Relaxed structures from a DFT study of these cases:
- tricarbonyl(2,3-dimethylbutadiene)ruthenium adsorbed on a full inhibitor layer of aniline (bound by aniline → C6H6N* + ½ H2; 1.9 per nm²) on bare Ru(0001)
- the reaction Ru(dmbd)(CO)3 → C9H9O3Ru* + H* (by C-H scission; Ru(dmbd)(CO)3 = tricarbonyl(2,3-dimethylbutadiene)ruthenium) at a full inhibitor layer of aniline (bound by aniline → C6H6N* + ½ H2; 1.9 per nm²) on bare Ru(0001)
- the reaction Ru(dmbd)(CO)3 → Ru(dmbd)(CO)2* + CO* (Ru(dmbd)(CO)3 = tricarbonyl(2,3-dimethylbutadiene)ruthenium) at a full inhibitor layer of aniline (bound by aniline → C6H6N* + ½ H2; 1.9 per nm²) on bare Ru(0001)
- the reaction Ru(dmbd)(CO)3 → Ru(dmbd)(CO)3* (between the inhibitors; Ru(dmbd)(CO)3 = tricarbonyl(2,3-dimethylbutadiene)ruthenium) at a full inhibitor layer of aniline (bound by aniline → C6H6N* + ½ H2; 1.9 per nm²) on bare Ru(0001)
- the reaction [C6H6N]* + Ru(dmbd)(CO)3 → [C6H6N]Ru(dmbd)(CO)2* + CO (Ru(dmbd)(CO)3 = tricarbonyl(2,3-dimethylbutadiene)ruthenium) at a full inhibitor layer of aniline (bound by aniline → C6H6N* + ½ H2; 1.9 per nm²) on bare Ru(0001)
- tricarbonyl(2,3-dimethylbutadiene)ruthenium adsorbed on a full inhibitor layer of aniline (bound by aniline → C6H6N* + ½ H2; 1.9 per nm²), less one molecule per cell, on bare Ru(0001)
- the reaction Ru(dmbd)(CO)3 → Ru(dmbd)(CO)2* + CO* (Ru(dmbd)(CO)3 = tricarbonyl(2,3-dimethylbutadiene)ruthenium) at a full inhibitor layer of aniline (bound by aniline → C6H6N* + ½ H2; 1.9 per nm²), less one molecule per cell, on bare Ru(0001)

They can include metastable forms and reference structures, such as a clean host or a free molecule. Learned potentials proposed many of the starting structures, and made any amorphous part.

A slab (C26H28N3O2Ru101), relaxed in r2SCAN+rVV10 with the first 50 atoms held:
160
Lattice="13.485 0 0 -6.7425 11.6784 0 0 0 27.5" pbc="T T F"
Ru 0 1.557 6
Ru 2.697 1.557 6
Ru 5.394 1.557 6
Ru 8.091 1.557 6
Ru 10.788 1.557 6
Ru -1.349 3.893 6
Ru 1.348 3.893 6
Ru 4.045 3.893 6
Ru 6.742 3.893 6
Ru 9.439 3.893 6
Ru -2.697 6.229 6
Ru 0 6.229 6
Ru 2.697 6.229 6
Ru 5.394 6.229 6
Ru 8.091 6.229 6
Ru -4.046 8.564 6
Ru -1.349 8.564 6
Ru 1.348 8.564 6
Ru 4.045 8.564 6
Ru 6.742 8.564 6
Ru -5.394 10.9 6
Ru -2.697 10.9 6
Ru 0 10.9 6
Ru 2.697 10.9 6
Ru 5.394 10.9 6
Ru 1.348 0.779 8.126
Ru 4.045 0.779 8.126
Ru 6.742 0.779 8.126
Ru 9.439 0.779 8.126
Ru 12.136 0.779 8.126
Ru 0 3.114 8.126
Ru 2.697 3.114 8.126
Ru 5.394 3.114 8.126
Ru 8.091 3.114 8.126
Ru 10.788 3.114 8.126
Ru -1.349 5.45 8.126
Ru 1.348 5.45 8.126
Ru 4.045 5.45 8.126
Ru 6.742 5.45 8.126
Ru 9.439 5.45 8.126
Ru -2.697 7.786 8.126
Ru 0 7.786 8.126
Ru 2.697 7.786 8.126
Ru 5.394 7.786 8.126
Ru 8.091 7.786 8.126
Ru -4.046 10.121 8.126
Ru -1.349 10.121 8.126
Ru 1.348 10.121 8.126
Ru 4.045 10.121 8.126
Ru 6.742 10.121 8.126
Ru 2.694 1.561 10.24
Ru -1.35 3.892 10.226
Ru 1.349 3.9 10.25
Ru 4.054 3.891 10.25
Ru 5.395 6.227 10.224
Ru -1.346 8.554 10.241
Ru 4.038 8.566 10.245
Ru 6.747 8.564 10.246
Ru -2.695 10.907 10.225
Ru 5.398 1.549 10.269
Ru -0.002 1.553 10.256
Ru 8.098 1.557 10.253
Ru 10.799 1.556 10.257
Ru 6.743 3.879 10.251
Ru 9.437 3.897 10.252
Ru -2.706 6.23 10.261
Ru 0.007 6.217 10.266
Ru 2.699 6.23 10.262
Ru 8.083 6.232 10.274
Ru -4.044 8.563 10.261
Ru 1.352 8.564 10.253
Ru -5.387 10.904 10.256
Ru 0.002 10.911 10.256
Ru 2.702 10.913 10.257
Ru 5.401 10.901 10.259
Ru 12.154 0.723 12.314
Ru 1.353 0.777 12.294
Ru 9.449 0.756 12.297
Ru 0.037 3.083 12.321
Ru 2.709 3.119 12.272
Ru 5.414 3.11 12.3
Ru 8.101 3.089 12.286
Ru 10.775 3.104 12.335
Ru 4.051 5.436 12.323
Ru 6.768 5.41 12.328
Ru -1.361 5.49 12.326
Ru 9.443 5.452 12.299
Ru -2.687 7.781 12.292
Ru 0.033 7.805 12.278
Ru 2.666 7.836 12.305
Ru 5.383 7.829 12.307
Ru -4.044 10.122 12.325
Ru -1.316 10.088 12.301
Ru 1.4 10.097 12.284
Ru 4.035 10.163 12.296
Ru 6.725 10.158 12.285
Ru 4.031 0.826 12.351
Ru 6.788 0.796 12.367
Ru 1.364 5.466 12.359
Ru 8.102 7.792 12.35
C 2.95 0.128 14.444
C -1.156 2.521 14.427
C -2.483 4.59 14.442
C 0.005 4.725 14.443
C 5.519 4.858 14.443
C 4.275 6.973 14.406
C 6.76 7.018 14.431
C 5.498 7.728 14.44
C -2.791 9.565 14.412
C -1.467 10.14 14.443
C -1.322 11.576 14.442
N 6.68 0.468 14.521
C 4.247 0.74 14.488
C 11.047 3.161 14.482
C 0.063 3.275 14.457
C -1.286 5.382 14.479
N 1.179 5.412 14.491
C 4.263 5.542 14.478
C 6.758 5.571 14.471
N 7.922 7.732 14.479
C -3.959 10.38 14.484
H 0.616 11.385 14.55
H 2.095 0.736 14.739
H 12.378 1.465 14.7
H 5.547 3.803 14.725
H 10.069 5.065 14.74
H 0.999 6.385 14.744
H 3.357 7.499 14.677
H -2.891 8.516 14.696
H 8.678 7.113 14.774
H 4.356 1.733 14.907
H 10.201 2.614 14.88
H 0.962 2.836 14.877
H 3.375 5.051 14.859
H 7.636 5.084 14.869
H -1.328 6.384 14.898
H 5.497 8.731 14.854
H -0.658 9.557 14.871
H -4.879 9.943 14.853
H 10.123 0.599 15.851
H 2.23 10.885 16.016
C 9.233 0.212 16.336
C 8.145 3.057 16.317
Ru 7.331 1.373 16.442
O 8.695 4.059 16.537
H 0.54 10.325 16.864
C 5.74 2.187 17.02
C 0.127 11.146 17.443
O 4.789 2.677 17.455
C 8.988 0.643 17.676
H 10.651 1.99 17.686
H -0.87 10.958 17.828
C 7.732 0.271 18.261
C 9.983 1.503 18.397
H 9.517 2.273 19.009
H 10.598 0.877 19.052
C 7.33 0.691 19.642
H 6.245 0.681 19.738
H 7.688 1.686 19.903
H 0.99 11.664 20.376

A slab (C21H22N2O3Ru101), relaxed in r2SCAN+rVV10 with the first 50 atoms held:
149
Lattice="13.485 0 0 -6.7425 11.6784 0 0 0 25" pbc="T T F"
Ru 0 1.557 6
Ru 2.697 1.557 6
Ru 5.394 1.557 6
Ru 8.091 1.557 6
Ru 10.788 1.557 6
Ru -1.349 3.893 6
Ru 1.348 3.893 6
Ru 4.045 3.893 6
Ru 6.742 3.893 6
Ru 9.439 3.893 6
Ru -2.697 6.229 6
Ru 0 6.229 6
Ru 2.697 6.229 6
Ru 5.394 6.229 6
Ru 8.091 6.229 6
Ru -4.046 8.564 6
Ru -1.349 8.564 6
Ru 1.348 8.564 6
Ru 4.045 8.564 6
Ru 6.742 8.564 6
Ru -5.394 10.9 6
Ru -2.697 10.9 6
Ru 0 10.9 6
Ru 2.697 10.9 6
Ru 5.394 10.9 6
Ru 1.348 0.779 8.126
Ru 4.045 0.779 8.126
Ru 6.742 0.779 8.126
Ru 9.439 0.779 8.126
Ru 12.136 0.779 8.126
Ru 0 3.114 8.126
Ru 2.697 3.114 8.126
Ru 5.394 3.114 8.126
Ru 8.091 3.114 8.126
Ru 10.788 3.114 8.126
Ru -1.349 5.45 8.126
Ru 1.348 5.45 8.126
Ru 4.045 5.45 8.126
Ru 6.742 5.45 8.126
Ru 9.439 5.45 8.126
Ru -2.697 7.786 8.126
Ru 0 7.786 8.126
Ru 2.697 7.786 8.126
Ru 5.394 7.786 8.126
Ru 8.091 7.786 8.126
Ru -4.046 10.121 8.126
Ru -1.349 10.121 8.126
Ru 1.348 10.121 8.126
Ru 4.045 10.121 8.126
Ru 6.742 10.121 8.126
Ru 2.688 1.561 10.249
Ru -1.346 3.879 10.229
Ru 1.339 3.902 10.233
Ru 4.052 3.891 10.25
Ru 6.745 3.882 10.241
Ru -2.706 6.239 10.246
Ru 0.018 6.225 10.206
Ru 2.697 6.24 10.241
Ru 5.403 6.23 10.221
Ru 4.04 8.569 10.249
Ru -2.693 10.9 10.226
Ru 8.092 1.55 10.259
Ru -0.002 1.568 10.268
Ru 5.4 1.552 10.254
Ru 10.789 1.553 10.256
Ru 9.435 3.894 10.25
Ru 8.081 6.229 10.273
Ru -1.343 8.547 10.254
Ru -4.048 8.561 10.263
Ru 1.328 8.558 10.275
Ru 6.742 8.561 10.251
Ru -5.397 10.908 10.26
Ru -0.002 10.9 10.267
Ru 2.7 10.903 10.261
Ru 5.392 10.9 10.251
Ru 1.32 0.771 12.304
Ru 4.03 0.824 12.307
Ru 9.471 0.771 12.299
Ru 12.141 0.78 12.311
Ru 2.693 3.121 12.299
Ru 5.413 3.117 12.281
Ru 8.135 3.089 12.283
Ru 10.779 3.06 12.29
Ru -1.373 5.421 12.31
Ru 6.773 5.391 12.349
Ru 9.45 5.438 12.303
Ru 4.062 5.455 12.298
Ru -2.682 7.784 12.286
Ru 2.699 7.822 12.294
Ru 5.383 7.82 12.324
Ru 8.1 7.806 12.342
Ru -4.046 10.136 12.311
Ru -1.331 10.102 12.342
Ru 1.393 10.113 12.299
Ru 4.044 10.158 12.299
Ru 6.711 10.157 12.285
Ru 6.772 0.798 12.351
Ru -0.063 3.089 12.392
Ru 1.35 5.474 12.35
Ru 0.03 7.74 12.451
C 1.168 3.996 13.769
C -2.121 5.601 14.077
C 2.923 0.14 14.386
C 5.416 0.129 14.436
C 4.164 0.859 14.437
O 2.1 3.399 14.387
C 5.661 4.819 14.414
C 4.387 5.488 14.436
C 4.365 6.919 14.435
C 6.855 6.999 14.441
C 0.61 7.634 14.356
N 6.579 0.842 14.47
C 6.886 5.549 14.496
O -3.25 5.655 14.546
C 5.576 7.686 14.46
N 7.991 7.745 14.47
C -2.619 9.677 14.462
C -3.863 10.385 14.464
C -1.357 10.356 14.492
H 2.016 0.698 14.642
H 5.69 3.759 14.681
Ru -0.158 5.668 14.674
H 8.776 7.152 14.74
H 3.442 7.416 14.734
H -2.632 8.625 14.747
H 7.352 0.257 14.788
H 4.172 1.874 14.817
H 3.531 4.936 14.795
H -4.746 9.881 14.843
H 7.783 5.069 14.874
H 5.566 8.686 14.881
H -0.492 9.855 14.911
O 1.153 8.342 15.148
H 2.312 5.152 16.128
H -0.121 2.572 16.218
H 11.249 3.443 16.32
C 1.338 5.582 16.314
H -2.124 7.001 16.299
C -1.121 6.603 16.407
H 1.557 2.925 16.646
C 0.298 4.661 16.607
C -1.02 5.203 16.661
C 0.524 3.197 16.839
H 1.355 6.571 16.751
H -0.406 7.298 16.83
H 10.353 4.869 16.855
C -2.198 4.325 16.961
H 0.293 2.972 17.885
H -2.12 3.975 17.996

A slab (C21H22N2O3Ru101), relaxed in r2SCAN+rVV10 with the first 50 atoms held:
149
Lattice="13.485 0 0 -6.7425 11.6784 0 0 0 25" pbc="T T F"
Ru 0 1.557 6
Ru 2.697 1.557 6
Ru 5.394 1.557 6
Ru 8.091 1.557 6
Ru 10.788 1.557 6
Ru -1.349 3.893 6
Ru 1.348 3.893 6
Ru 4.045 3.893 6
Ru 6.742 3.893 6
Ru 9.439 3.893 6
Ru -2.697 6.229 6
Ru 0 6.229 6
Ru 2.697 6.229 6
Ru 5.394 6.229 6
Ru 8.091 6.229 6
Ru -4.046 8.564 6
Ru -1.349 8.564 6
Ru 1.348 8.564 6
Ru 4.045 8.564 6
Ru 6.742 8.564 6
Ru -5.394 10.9 6
Ru -2.697 10.9 6
Ru 0 10.9 6
Ru 2.697 10.9 6
Ru 5.394 10.9 6
Ru 1.348 0.779 8.126
Ru 4.045 0.779 8.126
Ru 6.742 0.779 8.126
Ru 9.439 0.779 8.126
Ru 12.136 0.779 8.126
Ru 0 3.114 8.126
Ru 2.697 3.114 8.126
Ru 5.394 3.114 8.126
Ru 8.091 3.114 8.126
Ru 10.788 3.114 8.126
Ru -1.349 5.45 8.126
Ru 1.348 5.45 8.126
Ru 4.045 5.45 8.126
Ru 6.742 5.45 8.126
Ru 9.439 5.45 8.126
Ru -2.697 7.786 8.126
Ru 0 7.786 8.126
Ru 2.697 7.786 8.126
Ru 5.394 7.786 8.126
Ru 8.091 7.786 8.126
Ru -4.046 10.121 8.126
Ru -1.349 10.121 8.126
Ru 1.348 10.121 8.126
Ru 4.045 10.121 8.126
Ru 6.742 10.121 8.126
Ru -0.013 1.556 10.245
Ru 2.692 1.563 10.241
Ru 10.796 1.553 10.204
Ru -1.35 3.899 10.225
Ru 1.342 3.901 10.237
Ru 6.747 3.886 10.249
Ru -2.71 6.244 10.248
Ru 5.391 6.23 10.226
Ru 4.04 8.564 10.247
Ru -2.696 10.901 10.223
Ru 5.4 1.553 10.253
Ru 8.103 1.555 10.263
Ru 4.053 3.896 10.254
Ru 9.464 3.883 10.267
Ru 0.022 6.219 10.251
Ru 2.681 6.221 10.27
Ru 8.075 6.234 10.267
Ru -4.05 8.563 10.263
Ru -1.348 8.561 10.257
Ru 1.353 8.576 10.256
Ru 6.743 8.563 10.252
Ru -5.393 10.901 10.255
Ru 0.002 10.911 10.254
Ru 2.702 10.906 10.252
Ru 5.396 10.897 10.251
Ru 1.316 0.765 12.279
Ru 4.035 0.81 12.299
Ru 6.776 0.802 12.346
Ru 9.487 0.79 12.29
Ru 12.133 0.764 12.299
Ru 2.71 3.121 12.298
Ru 5.415 3.114 12.286
Ru 8.118 3.086 12.285
Ru 4.042 5.448 12.328
Ru 6.754 5.411 12.322
Ru 9.445 5.446 12.297
Ru -1.346 5.503 12.35
Ru -2.692 7.79 12.289
Ru 0.032 7.835 12.307
Ru 2.696 7.836 12.296
Ru 5.382 7.827 12.327
Ru -4.046 10.133 12.318
Ru -1.329 10.106 12.325
Ru 1.417 10.141 12.28
Ru 4.042 10.161 12.294
Ru 6.718 10.157 12.284
Ru -0.012 3.034 12.369
Ru 10.839 3.116 12.4
Ru 8.103 7.79 12.354
Ru 1.314 5.478 12.491
C 1.122 3.487 13.921
C -2.522 4.5 13.867
C 0.148 6.387 13.989
C 5.464 0.056 14.43
C 4.188 0.747 14.431
O 2.184 3.043 14.415
C 5.461 4.853 14.436
O 9.941 5.038 14.392
C 4.311 7.027 14.427
C 6.803 6.953 14.443
C -2.503 9.564 14.437
C -3.772 11.666 14.414
N 6.6 0.809 14.469
C 6.739 5.504 14.475
C 4.235 5.593 14.477
O 0.167 7.535 14.469
N 7.983 7.631 14.482
C 5.568 7.716 14.462
C -3.771 10.237 14.474
C -1.264 10.284 14.477
H 2.052 0.512 14.681
H 5.431 3.794 14.703
Ru -0.441 4.622 14.677
H 8.732 6.981 14.722
H 3.416 7.589 14.703
H -2.473 8.505 14.707
H 7.398 0.247 14.767
H 4.17 1.753 14.832
H 7.602 4.962 14.849
H -4.635 9.698 14.847
H 3.344 5.121 14.87
H 5.618 8.72 14.87
H -0.375 9.788 14.851
H -2.475 6.079 16.051
H 10.897 2.482 16.339
H 1.929 4.258 16.286
C -1.498 5.681 16.294
H -0.555 1.65 16.372
C 0.937 4.671 16.412
H 9.94 3.954 16.53
H 1.162 2.031 16.587
C -1.432 4.292 16.619
C -0.11 3.746 16.675
H -0.81 6.395 16.725
H 0.908 5.681 16.8
C 0.152 2.288 16.904
C 10.842 3.442 16.855
H 10.756 3.24 17.928
H 0.068 2.062 17.972

A slab (C21H22N2O3Ru101), relaxed in r2SCAN+rVV10 with the first 50 atoms held:
149
Lattice="13.485 0 0 -6.7425 11.6784 0 0 0 25" pbc="T T F"
Ru 0 1.557 6
Ru 2.697 1.557 6
Ru 5.394 1.557 6
Ru 8.091 1.557 6
Ru 10.788 1.557 6
Ru -1.349 3.893 6
Ru 1.348 3.893 6
Ru 4.045 3.893 6
Ru 6.742 3.893 6
Ru 9.439 3.893 6
Ru -2.697 6.229 6
Ru 0 6.229 6
Ru 2.697 6.229 6
Ru 5.394 6.229 6
Ru 8.091 6.229 6
Ru -4.046 8.564 6
Ru -1.349 8.564 6
Ru 1.348 8.564 6
Ru 4.045 8.564 6
Ru 6.742 8.564 6
Ru -5.394 10.9 6
Ru -2.697 10.9 6
Ru 0 10.9 6
Ru 2.697 10.9 6
Ru 5.394 10.9 6
Ru 1.348 0.779 8.126
Ru 4.045 0.779 8.126
Ru 6.742 0.779 8.126
Ru 9.439 0.779 8.126
Ru 12.136 0.779 8.126
Ru 0 3.114 8.126
Ru 2.697 3.114 8.126
Ru 5.394 3.114 8.126
Ru 8.091 3.114 8.126
Ru 10.788 3.114 8.126
Ru -1.349 5.45 8.126
Ru 1.348 5.45 8.126
Ru 4.045 5.45 8.126
Ru 6.742 5.45 8.126
Ru 9.439 5.45 8.126
Ru -2.697 7.786 8.126
Ru 0 7.786 8.126
Ru 2.697 7.786 8.126
Ru 5.394 7.786 8.126
Ru 8.091 7.786 8.126
Ru -4.046 10.121 8.126
Ru -1.349 10.121 8.126
Ru 1.348 10.121 8.126
Ru 4.045 10.121 8.126
Ru 6.742 10.121 8.126
Ru -0.013 1.556 10.244
Ru 2.692 1.563 10.242
Ru 10.796 1.553 10.204
Ru -1.349 3.899 10.227
Ru 1.341 3.901 10.236
Ru 6.747 3.886 10.248
Ru -2.71 6.244 10.248
Ru 5.391 6.231 10.226
Ru 4.04 8.563 10.248
Ru -2.696 10.901 10.222
Ru 5.4 1.553 10.253
Ru 8.103 1.555 10.263
Ru 4.054 3.897 10.253
Ru 9.464 3.883 10.267
Ru 0.023 6.219 10.252
Ru 2.681 6.221 10.27
Ru 8.075 6.234 10.267
Ru -4.049 8.563 10.262
Ru -1.348 8.56 10.258
Ru 1.353 8.576 10.257
Ru 6.743 8.563 10.252
Ru -5.393 10.901 10.255
Ru 0.002 10.911 10.254
Ru 2.702 10.906 10.251
Ru 5.396 10.896 10.25
Ru 1.316 0.765 12.279
Ru 4.035 0.811 12.298
Ru 6.776 0.801 12.346
Ru 9.487 0.79 12.29
Ru 12.133 0.764 12.3
Ru 2.71 3.12 12.296
Ru 5.415 3.114 12.285
Ru 8.117 3.086 12.285
Ru 4.042 5.448 12.328
Ru 6.754 5.411 12.322
Ru 9.444 5.446 12.297
Ru -2.692 7.79 12.289
Ru 0.032 7.835 12.309
Ru 2.696 7.836 12.297
Ru 5.382 7.827 12.327
Ru -4.046 10.134 12.318
Ru -1.329 10.107 12.325
Ru 1.417 10.141 12.279
Ru 4.041 10.16 12.294
Ru 6.718 10.157 12.284
Ru -0.016 3.033 12.367
Ru 10.84 3.116 12.402
Ru -1.347 5.504 12.351
Ru 8.104 7.791 12.354
Ru 1.313 5.476 12.501
C 1.137 3.518 13.903
C -2.522 4.503 13.866
C 0.135 6.393 13.994
C 5.462 0.059 14.43
C 4.187 0.751 14.43
O 2.192 3.059 14.405
C 5.462 4.855 14.436
O 9.942 5.04 14.392
C 4.313 7.029 14.427
C 6.805 6.955 14.443
C -2.507 9.567 14.438
C -3.774 11.671 14.412
N 6.599 0.81 14.469
C 6.74 5.505 14.475
C 4.237 5.596 14.477
O 0.157 7.542 14.472
N 7.985 7.633 14.482
C 5.57 7.718 14.462
C -3.774 10.241 14.474
C -1.268 10.286 14.478
H 2.05 0.518 14.678
H 5.432 3.796 14.703
Ru -0.441 4.625 14.676
H 8.734 6.982 14.722
H 3.418 7.591 14.703
H -2.478 8.508 14.709
H 7.396 0.247 14.767
H 4.17 1.757 14.83
H 7.603 4.964 14.85
H -4.639 9.703 14.847
H 3.345 5.124 14.87
H 5.621 8.722 14.87
H -0.379 9.789 14.852
H -2.482 6.06 16.065
H -0.546 1.634 16.325
H 10.896 2.465 16.288
H 1.927 4.252 16.285
C -1.505 5.661 16.304
C 0.934 4.659 16.415
H 9.937 3.928 16.528
H 1.168 2.018 16.555
C -1.435 4.269 16.61
C -0.11 3.726 16.662
H -0.818 6.372 16.745
C 10.843 3.41 16.832
H 0.899 5.663 16.817
C 0.155 2.266 16.871
H 0.066 2.022 17.935
H 10.764 3.178 17.899

A slab (C21H22N2O3Ru101), relaxed in r2SCAN+rVV10 with the first 50 atoms held:
149
Lattice="13.485 0 0 -6.7425 11.6784 0 0 0 25" pbc="T T F"
Ru 0 1.557 6
Ru 2.697 1.557 6
Ru 5.394 1.557 6
Ru 8.091 1.557 6
Ru 10.788 1.557 6
Ru -1.349 3.893 6
Ru 1.348 3.893 6
Ru 4.045 3.893 6
Ru 6.742 3.893 6
Ru 9.439 3.893 6
Ru -2.697 6.229 6
Ru 0 6.229 6
Ru 2.697 6.229 6
Ru 5.394 6.229 6
Ru 8.091 6.229 6
Ru -4.046 8.564 6
Ru -1.349 8.564 6
Ru 1.348 8.564 6
Ru 4.045 8.564 6
Ru 6.742 8.564 6
Ru -5.394 10.9 6
Ru -2.697 10.9 6
Ru 0 10.9 6
Ru 2.697 10.9 6
Ru 5.394 10.9 6
Ru 1.348 0.779 8.126
Ru 4.045 0.779 8.126
Ru 6.742 0.779 8.126
Ru 9.439 0.779 8.126
Ru 12.136 0.779 8.126
Ru 0 3.114 8.126
Ru 2.697 3.114 8.126
Ru 5.394 3.114 8.126
Ru 8.091 3.114 8.126
Ru 10.788 3.114 8.126
Ru -1.349 5.45 8.126
Ru 1.348 5.45 8.126
Ru 4.045 5.45 8.126
Ru 6.742 5.45 8.126
Ru 9.439 5.45 8.126
Ru -2.697 7.786 8.126
Ru 0 7.786 8.126
Ru 2.697 7.786 8.126
Ru 5.394 7.786 8.126
Ru 8.091 7.786 8.126
Ru -4.046 10.121 8.126
Ru -1.349 10.121 8.126
Ru 1.348 10.121 8.126
Ru 4.045 10.121 8.126
Ru 6.742 10.121 8.126
Ru -0.014 1.555 10.245
Ru 2.692 1.562 10.242
Ru 10.796 1.553 10.205
Ru -1.35 3.9 10.224
Ru 1.342 3.901 10.238
Ru 6.748 3.886 10.249
Ru -2.71 6.243 10.248
Ru 5.391 6.23 10.225
Ru 4.04 8.563 10.247
Ru -2.696 10.9 10.222
Ru 5.399 1.552 10.253
Ru 8.103 1.555 10.263
Ru 4.054 3.896 10.253
Ru 9.464 3.882 10.268
Ru 0.022 6.218 10.25
Ru 2.68 6.22 10.271
Ru 8.075 6.233 10.267
Ru -4.05 8.563 10.262
Ru -1.347 8.561 10.257
Ru 1.353 8.576 10.257
Ru 6.742 8.562 10.251
Ru -5.393 10.901 10.255
Ru 0.002 10.911 10.254
Ru 2.703 10.905 10.251
Ru 5.396 10.896 10.251
Ru 1.316 0.764 12.28
Ru 4.035 0.809 12.298
Ru 6.776 0.801 12.346
Ru 9.487 0.79 12.291
Ru 12.133 0.763 12.3
Ru 2.71 3.12 12.297
Ru 5.416 3.114 12.285
Ru 8.118 3.086 12.286
Ru 4.043 5.448 12.326
Ru 6.753 5.411 12.32
Ru 9.445 5.445 12.297
Ru -2.692 7.791 12.289
Ru 0.032 7.834 12.307
Ru 2.697 7.836 12.297
Ru 5.381 7.827 12.327
Ru -4.046 10.134 12.315
Ru -1.329 10.106 12.322
Ru 1.418 10.141 12.28
Ru 4.042 10.16 12.294
Ru 6.719 10.156 12.284
Ru -0.011 3.031 12.368
Ru 10.842 3.115 12.401
Ru -1.347 5.505 12.353
Ru 8.103 7.79 12.353
Ru 1.313 5.474 12.495
C 1.129 3.497 13.916
C -2.527 4.497 13.868
C 0.127 6.383 13.985
C 5.464 0.057 14.431
C 4.187 0.746 14.432
O 2.189 3.049 14.413
C 5.453 4.857 14.441
O 9.937 5.033 14.394
C 4.309 7.034 14.427
C 6.802 6.954 14.444
C -2.504 9.565 14.437
C -3.773 11.666 14.417
N 6.6 0.808 14.469
C 6.733 5.505 14.475
C 4.231 5.601 14.478
O 0.144 7.532 14.465
N 7.984 7.629 14.481
C 5.568 7.719 14.462
C -3.771 10.237 14.473
C -1.265 10.284 14.476
H 2.051 0.512 14.684
H 5.42 3.799 14.707
Ru -0.442 4.616 14.678
H 8.732 6.977 14.721
H 3.416 7.599 14.702
H -2.474 8.506 14.708
H 7.397 0.246 14.768
H 4.17 1.754 14.83
H 7.595 4.962 14.847
H -4.638 9.697 14.84
H -0.375 9.789 14.845
H 3.335 5.132 14.863
H 5.622 8.724 14.867
H -2.485 6.053 16.071
H 10.921 2.451 16.319
H 1.934 4.263 16.284
C -1.505 5.659 16.307
H -0.529 1.633 16.37
C 0.939 4.669 16.412
H 9.949 3.913 16.516
H 1.186 2.029 16.571
C -1.427 4.269 16.62
C -0.1 3.733 16.671
H -0.819 6.374 16.742
C 10.854 3.406 16.843
H 0.903 5.676 16.807
C 0.176 2.277 16.896
H 10.762 3.196 17.914
H 0.103 2.049 17.965
